Relaxed structures from a DFT study of C on Se's site in free-standing monolayer 1T-SnSe2

They can include metastable forms and reference structures, such as a clean host or a free molecule. Learned potentials proposed many of the starting structures, and made any amorphous part.

A slab (CSe71Sn36, charge -2), relaxed in HSE06:
108
Lattice="22.9362 0 0 -11.4681 19.8634 0 0 0 19" pbc="T T F"
Se 2.069 1.012 7.809
Se 20.871 1.013 7.804
Se 0.002 4.59 7.802
Se 5.792 1.097 8.032
Se 17.145 1.097 8.019
Se -1.934 7.776 8.015
Se 1.936 7.775 8.018
Se -7.612 17.61 8.032
Se 7.614 17.609 8.022
Se 9.568 1.101 8.081
Se 13.364 1.101 8.074
Se 3.755 4.372 8.068
Se 7.629 4.409 8.08
Se 11.466 4.409 8.084
Se 15.305 4.41 8.07
Se 19.184 4.372 8.059
Se 5.724 7.711 8.074
Se 9.552 7.722 8.082
Se 13.382 7.723 8.079
Se 17.212 7.714 8.068
Se 3.829 11.048 8.069
Se 7.643 11.037 8.082
Se 11.468 11.041 8.083
Se 15.293 11.04 8.082
Se -3.829 11.05 8.069
Se 0 11.055 8.053
Se -5.727 14.338 8.079
Se -1.913 14.348 8.075
Se 1.911 14.347 8.071
Se 5.727 14.335 8.071
Se 9.563 14.362 8.076
Se 13.375 14.363 8.08
Se -3.808 17.648 8.069
Se 3.806 17.647 8.058
Se -0.002 17.657 8.078
Se 11.47 17.735 8.071
Sn 3.784 0.022 9.523
Sn 19.152 0.022 9.513
Sn 0 0.248 9.531
Sn -1.697 3.187 9.526
Sn 1.697 3.187 9.53
Sn 0 6.577 9.509
Sn 7.629 0.006 9.631
Sn 11.468 0.006 9.642
Sn 15.308 0.006 9.618
Sn 5.655 3.289 9.619
Sn 9.535 3.307 9.641
Sn 13.401 3.307 9.634
Sn 17.281 3.289 9.606
Sn -3.765 6.564 9.604
Sn 3.764 6.564 9.611
Sn 7.618 6.605 9.634
Sn 11.468 6.617 9.635
Sn 15.318 6.605 9.626
Sn -5.721 9.915 9.63
Sn -1.909 9.914 9.613
Sn 1.909 9.914 9.613
Sn 5.721 9.915 9.632
Sn 9.554 9.934 9.636
Sn 13.383 9.933 9.635
Sn -3.828 13.239 9.639
Sn 0 13.235 9.625
Sn 3.828 13.239 9.633
Sn -7.653 13.262 9.639
Sn 7.653 13.262 9.634
Sn 11.468 13.274 9.636
Sn -9.577 16.632 9.62
Sn -5.748 16.564 9.63
Sn -1.918 16.556 9.633
Sn 1.918 16.556 9.628
Sn 5.748 16.564 9.618
Sn 9.577 16.632 9.615
C -0.001 2.208 10.482
Se 3.766 2.174 11.124
Se 19.167 2.174 11.114
Se -1.855 5.489 11.111
Se 1.852 5.489 11.116
Se 0 8.8 11.135
Se -9.556 18.826 11.124
Se 5.758 18.774 11.141
Se 9.553 18.826 11.119
Se 7.626 2.217 11.189
Se 11.47 2.215 11.198
Se 15.312 2.216 11.177
Se 5.712 5.508 11.183
Se 9.553 5.521 11.196
Se 13.386 5.52 11.191
Se 17.224 5.506 11.173
Se -3.819 8.806 11.173
Se 3.819 8.808 11.177
Se 7.644 8.824 11.193
Se 11.469 8.828 11.197
Se 15.293 8.822 11.189
Se -5.74 12.132 11.195
Se -1.911 12.13 11.184
Se 1.913 12.131 11.183
Se 5.74 12.135 11.192
Se 9.559 12.141 11.194
Se 13.375 12.14 11.196
Se -3.827 15.449 11.194
Se 0.002 15.447 11.188
Se -7.663 15.46 11.188
Se 3.829 15.45 11.186
Se 7.662 15.462 11.18
Se 11.466 15.473 11.185
Se -5.759 18.774 11.153
Se -1.914 18.763 11.195
Se 1.918 18.763 11.189

A slab (CSe71Sn36, charge +2), relaxed in rev-vdW-DF2:
108
Lattice="23.0873 0 0 -11.5437 19.9942 0 0 0 19" pbc="T T F"
Se -0.661 2.599 7.371
Se 0.279 4.776 7.402
Se 2.119 0.988 7.665
Se 3.977 4.449 7.847
Se 5.922 1.115 7.929
Se 1.901 7.733 7.945
Se 11.443 17.882 7.922
Se 7.776 4.448 8.004
Se 5.799 7.789 7.972
Se 9.656 7.781 8.044
Se 3.831 11.099 8.034
Se 7.702 11.126 8.031
Se 11.554 11.114 8.041
Se 9.596 14.482 8.024
Se 13.45 14.47 8.005
Se -7.668 17.723 7.958
Se 9.703 1.107 8.085
Se 11.605 4.436 8.116
Se 13.5 7.762 8.118
Se -3.855 11.084 8.137
Se -0.034 11.084 8.098
Se 15.402 11.1 8.094
Se -5.759 14.422 8.071
Se -1.924 14.422 8.116
Se 1.913 14.45 8.123
Se 5.749 14.458 8.092
Se -3.817 17.755 8.059
Se 0.025 17.769 8.147
Se 13.549 1.107 8.201
Se 15.463 4.406 8.226
Se 17.341 7.725 8.189
Se -2.007 7.759 8.157
Se 3.854 17.807 8.232
Se 7.612 17.875 8.213
Se 17.457 1.115 8.373
Se 19.356 4.328 8.366
Sn 1.94 3.287 9.232
C -0.303 2.294 9.29
Sn 3.935 0.03 9.443
Sn 0.16 0.066 9.422
Sn 5.807 3.337 9.532
Sn 3.868 6.627 9.504
Sn 7.73 0.003 9.635
Sn 0.004 6.721 9.629
Sn 7.708 6.665 9.608
Sn 1.923 9.99 9.638
Sn 5.779 9.978 9.612
Sn 9.623 10.004 9.636
Sn 11.535 13.353 9.61
Sn -9.611 16.702 9.557
Sn -5.765 16.663 9.638
Sn 9.609 16.689 9.615
Sn 9.632 3.342 9.677
Sn 11.543 6.677 9.695
Sn 13.459 10.017 9.683
Sn 17.301 10.014 9.747
Sn -3.86 13.333 9.718
Sn -0.011 13.316 9.717
Sn 3.828 13.291 9.685
Sn 7.696 13.323 9.651
Sn -7.707 13.355 9.658
Sn -1.931 16.652 9.711
Sn 13.455 3.342 9.785
Sn 15.377 6.683 9.779
Sn -1.94 10.011 9.75
Sn 1.895 16.634 9.777
Sn 5.723 16.579 9.779
Sn -0.008 19.988 9.751
Sn 17.271 3.352 9.935
Sn 19.219 6.687 9.851
Sn 3.781 19.97 9.89
Sn 7.466 19.836 10.111
Sn 21.028 3.35 10.171
Se 3.706 2.253 11.017
Se 1.87 5.373 11.013
Se -9.665 19.034 11.109
Se 7.644 2.232 11.223
Se 5.741 5.536 11.16
Se 3.823 8.801 11.173
Se 7.689 8.88 11.222
Se 5.773 12.187 11.249
Se 9.63 12.248 11.235
Se 13.445 12.275 11.25
Se -7.742 15.623 11.225
Se 11.555 15.647 11.182
Se -5.832 18.934 11.177
Se 9.745 19.079 11.159
Se 11.514 2.224 11.343
Se 9.602 5.566 11.267
Se 0.032 8.841 11.278
Se 11.532 8.914 11.276
Se 15.374 8.924 11.339
Se -1.932 12.219 11.335
Se 1.918 12.165 11.287
Se -5.802 12.254 11.313
Se -0.032 15.523 11.343
Se -3.88 15.571 11.296
Se 7.737 15.565 11.288
Se -1.967 18.883 11.308
Se 13.456 5.572 11.359
Se -3.844 8.905 11.393
Se 3.82 15.476 11.357
Se 1.856 18.852 11.417
Se 15.358 2.205 11.472
Se -1.799 5.589 11.455
Se 17.314 5.583 11.464
Se 19.229 2.149 11.629
Se 5.633 18.755 11.578

A slab (CSe71Sn36, charge +1, net moment 1 μB), relaxed in rev-vdW-DF2:
108
Lattice="23.0873 0 0 -11.5437 19.9942 0 0 0 19" pbc="T T F"
Se 20.769 0.884 7.324
Se 4.045 4.558 7.894
Se 1.954 1.151 8.016
Se 0.048 4.451 8.014
Se 5.841 1.122 8.079
Se 19.183 4.391 8.063
Se 7.786 4.457 8.093
Se -1.935 7.768 8.123
Se 1.969 7.829 8.08
Se 5.83 7.847 8.093
Se 9.672 7.806 8.135
Se 13.482 7.776 8.15
Se 17.33 7.765 8.14
Se 11.551 11.12 8.149
Se 13.465 14.458 8.139
Se -7.708 17.768 8.122
Se 11.471 17.751 8.063
Se 9.644 1.11 8.179
Se 11.59 4.436 8.175
Se 15.404 4.387 8.189
Se -3.845 11.095 8.179
Se -0.003 11.112 8.18
Se 3.859 11.129 8.179
Se 15.404 11.115 8.159
Se 7.713 11.152 8.174
Se -5.781 14.449 8.179
Se -1.92 14.442 8.213
Se 1.906 14.452 8.248
Se 9.578 14.479 8.188
Se -3.846 17.768 8.179
Se 0.001 17.751 8.248
Se 13.495 1.082 8.253
Se 5.76 14.478 8.253
Se 3.831 17.763 8.332
Se 17.349 1.008 8.359
Se 7.623 17.853 8.359
C 21.664 1.4 8.752
Sn 2.182 3.483 9.328
Sn 5.866 3.357 9.644
Sn 21.087 3.418 9.551
Sn 3.917 6.734 9.644
Sn 11.578 19.884 9.552
Sn 3.892 0.033 9.661
Sn -3.842 6.661 9.713
Sn 0.05 6.687 9.66
Sn 7.744 6.692 9.709
Sn -9.62 16.668 9.712
Sn 7.708 0.006 9.756
Sn 9.653 3.344 9.763
Sn 13.463 3.33 9.819
Sn 17.281 3.308 9.819
Sn 11.568 6.675 9.758
Sn 15.4 6.662 9.752
Sn -5.767 9.994 9.764
Sn -1.917 9.991 9.771
Sn 1.935 10.005 9.756
Sn 5.798 10.02 9.762
Sn 9.641 10.013 9.757
Sn 13.48 10.004 9.751
Sn -7.696 13.335 9.764
Sn -3.855 13.326 9.798
Sn -0.016 13.316 9.822
Sn 3.829 13.309 9.833
Sn 7.691 13.327 9.818
Sn 11.545 13.338 9.751
Sn 9.581 16.644 9.819
Sn -5.774 16.671 9.77
Sn -1.943 16.654 9.822
Sn -0.027 19.988 9.833
Sn 1.88 16.636 9.892
Sn 5.707 16.6 9.934
Sn 3.762 19.969 9.935
Sn 7.464 19.86 10.213
Se 3.788 2.314 11.172
Se 1.972 5.454 11.172
Se 7.67 2.249 11.333
Se -1.836 5.432 11.277
Se 5.771 5.554 11.252
Se 9.638 5.569 11.347
Se 0.018 8.84 11.339
Se 3.859 8.85 11.333
Se 7.718 8.894 11.347
Se -5.803 18.922 11.338
Se -9.681 19.021 11.277
Se 11.529 2.241 11.415
Se 19.328 2.261 11.377
Se 17.375 5.544 11.352
Se 13.486 5.566 11.38
Se -3.823 8.829 11.354
Se 11.563 8.898 11.356
Se 15.409 8.887 11.358
Se -5.789 12.209 11.382
Se -1.931 12.183 11.402
Se 1.901 12.17 11.412
Se 5.782 12.196 11.415
Se 9.64 12.229 11.379
Se 13.477 12.234 11.357
Se -7.733 15.601 11.354
Se -3.883 15.562 11.402
Se 11.565 15.608 11.351
Se -1.978 18.888 11.412
Se 9.698 18.94 11.377
Se 15.388 2.239 11.465
Se -0.049 15.523 11.454
Se 3.801 15.5 11.501
Se 7.709 15.54 11.465
Se 1.856 18.868 11.501
Se 5.608 18.789 11.676

A slab (CSe71Sn36), relaxed in rev-vdW-DF2:
108
Lattice="23.0873 0 0 -11.5437 19.9942 0 0 0 19" pbc="T T F"
Se 20.747 0.868 7.629
Se 4.049 4.56 7.87
Se 1.984 1.138 7.998
Se 5.855 1.123 8.048
Se 19.27 4.384 8.044
Se 0.055 4.486 7.995
Se 1.975 7.842 8.048
Se 11.507 17.83 8.047
Se 9.624 1.108 8.127
Se 13.419 1.078 8.141
Se 17.137 1.08 8.076
Se 11.573 4.44 8.108
Se 15.396 4.418 8.09
Se 7.779 4.46 8.058
Se -1.931 7.779 8.084
Se 5.828 7.84 8.059
Se 9.662 7.8 8.084
Se 13.483 7.781 8.089
Se 17.338 7.762 8.081
Se -3.84 11.101 8.127
Se -0.007 11.103 8.133
Se 3.847 11.113 8.127
Se 7.707 11.135 8.108
Se 11.556 11.118 8.089
Se 15.404 11.115 8.1
Se 5.719 14.415 8.142
Se -5.775 14.451 8.127
Se 9.601 14.457 8.091
Se 13.467 14.467 8.081
Se 7.58 17.633 8.076
Se -7.697 17.764 8.084
Se -3.856 17.77 8.132
Se -1.935 14.434 8.155
Se 1.893 14.426 8.165
Se 3.785 17.736 8.159
Se -0.028 17.753 8.164
C 22.014 1.6 8.729
Sn 2.165 3.472 9.281
Sn 3.882 0.05 9.622
Sn -1.963 3.408 9.646
Sn 5.855 3.355 9.616
Sn 0.06 6.671 9.622
Sn 3.909 6.725 9.617
Sn 7.704 0.013 9.714
Sn 9.65 3.341 9.712
Sn 13.466 3.321 9.723
Sn 17.285 3.278 9.674
Sn 15.408 6.649 9.682
Sn 19.252 6.637 9.666
Sn 7.741 6.691 9.667
Sn 11.571 6.673 9.696
Sn -1.919 9.978 9.721
Sn 1.939 9.998 9.715
Sn 5.794 10.019 9.712
Sn 9.64 10.017 9.697
Sn 13.478 10.003 9.689
Sn 17.32 9.984 9.702
Sn -3.861 13.322 9.739
Sn 7.685 13.334 9.723
Sn 15.383 13.34 9.702
Sn 11.538 13.351 9.682
Sn 5.715 16.613 9.749
Sn -5.786 16.677 9.721
Sn 9.557 16.662 9.676
Sn 13.45 16.687 9.667
Sn -11.5 19.922 9.653
Sn 7.556 19.913 9.669
Sn 3.777 19.97 9.748
Sn -0.017 13.314 9.756
Sn 3.833 13.308 9.756
Sn 1.886 16.64 9.769
Sn -1.946 16.655 9.756
Sn -0.026 19.992 9.755
Se 3.791 2.331 11.147
Se 1.989 5.451 11.147
Se 19.236 2.189 11.225
Se 5.788 5.563 11.219
Se 9.588 18.895 11.228
Se 11.531 2.241 11.342
Se 15.377 2.224 11.327
Se 7.679 2.254 11.296
Se -1.838 5.499 11.287
Se 17.355 5.512 11.263
Se 9.641 5.572 11.292
Se 13.484 5.558 11.301
Se -3.834 8.832 11.298
Se 0.022 8.837 11.291
Se 3.868 8.855 11.297
Se 7.722 8.895 11.293
Se 11.563 8.898 11.294
Se 15.4 8.877 11.289
Se -5.791 12.208 11.318
Se -1.937 12.186 11.342
Se 1.913 12.187 11.349
Se 5.782 12.198 11.343
Se 9.632 12.23 11.301
Se 13.464 12.231 11.289
Se 7.69 15.537 11.328
Se -7.736 15.59 11.298
Se -3.883 15.557 11.342
Se 11.526 15.606 11.264
Se -5.804 18.928 11.291
Se -1.956 18.89 11.349
Se 5.742 18.866 11.335
Se -9.623 18.985 11.289
Se -0.035 15.531 11.367
Se 3.816 15.53 11.371
Se 1.89 18.866 11.371

A slab (CSe71Sn36, charge -1, net moment 1 μB), relaxed in rev-vdW-DF2:
108
Lattice="23.0873 0 0 -11.5437 19.9942 0 0 0 19" pbc="T T F"
Se 2.039 1.044 7.791
Se 21.047 1.044 7.792
Se 0 4.577 7.792
Se 5.818 1.108 7.962
Se 9.63 1.109 8.009
Se 13.457 1.109 8.009
Se 17.269 1.108 7.962
Se 3.817 4.425 7.97
Se 7.689 4.444 8.002
Se 11.543 4.44 8.015
Se 15.398 4.444 8.002
Se 19.27 4.425 7.97
Se -1.945 7.817 7.962
Se 1.945 7.817 7.962
Se 5.769 7.769 8.002
Se 9.618 7.774 8.013
Se 13.469 7.774 8.013
Se 17.318 7.769 8.002
Se -3.851 11.118 8.009
Se 0 11.122 7.999
Se 3.851 11.118 8.009
Se 7.693 11.109 8.014
Se 11.544 11.11 8.013
Se 15.394 11.109 8.015
Se -5.765 14.432 8.009
Se -1.924 14.44 8.014
Se 1.923 14.44 8.014
Se 5.765 14.432 8.009
Se 9.624 14.446 8.002
Se 13.463 14.446 8.002
Se -7.671 17.733 7.962
Se 7.67 17.733 7.962
Se -3.836 17.765 7.999
Se 0 17.772 8.014
Se 3.836 17.766 7.999
Se 11.543 17.808 7.97
Sn 3.83 0.01 9.499
Sn 19.257 0.01 9.5
Sn 0 0.133 9.472
Sn -1.809 3.266 9.473
Sn 1.808 3.266 9.472
Sn 0 6.644 9.5
Sn 7.688 0.003 9.595
Sn 11.544 0.003 9.613
Sn 15.399 0.003 9.595
Sn 5.726 3.32 9.578
Sn 9.607 3.33 9.607
Sn 13.48 3.33 9.607
Sn 17.36 3.32 9.578
Sn -3.814 6.632 9.578
Sn 3.814 6.632 9.578
Sn 7.68 6.656 9.602
Sn 11.543 6.663 9.609
Sn 15.407 6.656 9.602
Sn -5.764 9.987 9.607
Sn -1.923 9.989 9.595
Sn 1.922 9.989 9.595
Sn 5.764 9.987 9.607
Sn 9.618 9.998 9.609
Sn 13.469 9.998 9.609
Sn -7.7 13.342 9.607
Sn -3.851 13.328 9.613
Sn 0 13.325 9.608
Sn 3.851 13.328 9.613
Sn 7.7 13.342 9.607
Sn 11.543 13.348 9.602
Sn -9.632 16.707 9.578
Sn -5.778 16.667 9.595
Sn -1.927 16.664 9.608
Sn 1.927 16.664 9.608
Sn 5.778 16.667 9.595
Sn 9.631 16.708 9.578
C 0 2.221 10.215
Se 3.787 2.198 11.119
Se 19.3 2.198 11.12
Se -1.874 5.513 11.119
Se 1.873 5.513 11.12
Se -9.63 18.947 11.119
Se 9.63 18.947 11.12
Se 7.672 2.23 11.191
Se 11.543 2.226 11.209
Se 15.415 2.23 11.191
Se 5.75 5.541 11.185
Se 17.337 5.542 11.185
Se 9.614 5.554 11.204
Se 13.473 5.554 11.204
Se -3.844 8.862 11.191
Se 0 8.855 11.161
Se 3.844 8.862 11.191
Se 7.693 8.882 11.204
Se 11.544 8.886 11.209
Se 15.394 8.882 11.204
Se -5.776 12.216 11.208
Se -1.924 12.211 11.205
Se 1.924 12.211 11.205
Se 5.776 12.216 11.208
Se 9.622 12.223 11.204
Se 13.465 12.223 11.204
Se -7.715 15.567 11.191
Se -3.855 15.554 11.205
Se 0 15.551 11.207
Se 3.854 15.554 11.205
Se 7.715 15.567 11.191
Se 11.544 15.576 11.185
Se -5.799 18.899 11.161
Se -1.93 18.887 11.205
Se 1.93 18.887 11.205
Se 5.798 18.899 11.161

A slab (CSe71Sn36, charge -2), relaxed in rev-vdW-DF2:
108
Lattice="23.0873 0 0 -11.5437 19.9942 0 0 0 19" pbc="T T F"
Se 2.045 1.041 7.763
Se 21.042 1.04 7.76
Se 0.001 4.581 7.758
Se 3.847 4.441 7.947
Se 19.241 4.441 7.943
Se 11.544 17.774 7.949
Se 5.846 1.114 7.97
Se 9.62 1.111 8.037
Se 13.466 1.111 8.036
Se 17.241 1.113 7.966
Se 7.695 4.429 8.016
Se 11.543 4.438 8.038
Se 15.392 4.429 8.013
Se -1.964 7.838 7.961
Se 1.964 7.838 7.963
Se 5.761 7.781 8.013
Se 9.63 7.782 8.028
Se 13.456 7.782 8.026
Se 17.327 7.782 8.011
Se -3.849 11.11 8.031
Se 0 11.124 8.025
Se 3.849 11.109 8.032
Se 7.692 11.111 8.036
Se 11.543 11.097 8.028
Se 15.395 11.112 8.036
Se -5.773 14.441 8.036
Se -1.914 14.448 8.045
Se 1.913 14.448 8.045
Se 5.772 14.44 8.034
Se 9.609 14.448 8.016
Se 13.478 14.449 8.017
Se -7.662 17.708 7.97
Se 7.662 17.707 7.967
Se -3.836 17.766 8.033
Se 0 17.761 8.048
Se 3.835 17.766 8.03
Sn -0.001 0.094 9.406
Sn -1.842 3.285 9.402
Sn 1.843 3.286 9.405
Sn 3.835 0.008 9.495
Sn 19.252 0.008 9.491
Sn 0 6.651 9.486
Sn 7.69 0.006 9.624
Sn 11.544 0.008 9.647
Sn 15.397 0.005 9.621
Sn 5.731 3.318 9.586
Sn 9.607 3.331 9.634
Sn 13.48 3.331 9.632
Sn 17.356 3.318 9.581
Sn -3.815 6.637 9.578
Sn 3.815 6.637 9.582
Sn 7.679 6.655 9.616
Sn 11.543 6.663 9.627
Sn 15.408 6.655 9.613
Sn -5.764 9.988 9.628
Sn -1.926 9.99 9.615
Sn 1.926 9.991 9.616
Sn 5.764 9.988 9.63
Sn 9.618 9.999 9.627
Sn 13.469 9.999 9.626
Sn -7.701 13.341 9.633
Sn -3.855 13.326 9.644
Sn 0 13.326 9.638
Sn 3.854 13.326 9.643
Sn 7.7 13.341 9.632
Sn 11.544 13.349 9.618
Sn -9.628 16.705 9.587
Sn -5.779 16.664 9.624
Sn -1.927 16.664 9.642
Sn 1.927 16.664 9.641
Sn 5.779 16.664 9.621
Sn 9.627 16.704 9.585
C 0 2.222 9.954
Se 3.767 2.217 11.105
Se 19.32 2.217 11.102
Se -1.879 5.489 11.099
Se 1.878 5.489 11.101
Se -9.656 18.957 11.106
Se 9.654 18.957 11.104
Se 7.666 2.232 11.214
Se 11.544 2.246 11.242
Se 15.422 2.232 11.211
Se 5.731 5.532 11.196
Se 17.357 5.532 11.191
Se 9.622 5.553 11.226
Se 13.466 5.553 11.224
Se -3.84 8.855 11.206
Se -0.001 8.853 11.172
Se 3.84 8.856 11.209
Se 7.694 8.89 11.225
Se 11.544 8.887 11.226
Se 15.393 8.889 11.222
Se -5.791 12.206 11.239
Se -1.913 12.201 11.235
Se 1.913 12.202 11.235
Se 5.791 12.207 11.24
Se 9.616 12.218 11.226
Se 13.471 12.217 11.226
Se -7.719 15.572 11.214
Se -3.856 15.568 11.239
Se 0 15.55 11.239
Se 3.856 15.568 11.238
Se 7.719 15.572 11.212
Se 11.543 15.598 11.198
Se -5.801 18.9 11.181
Se -1.944 18.882 11.241
Se 1.944 18.882 11.239
Se 5.801 18.901 11.178
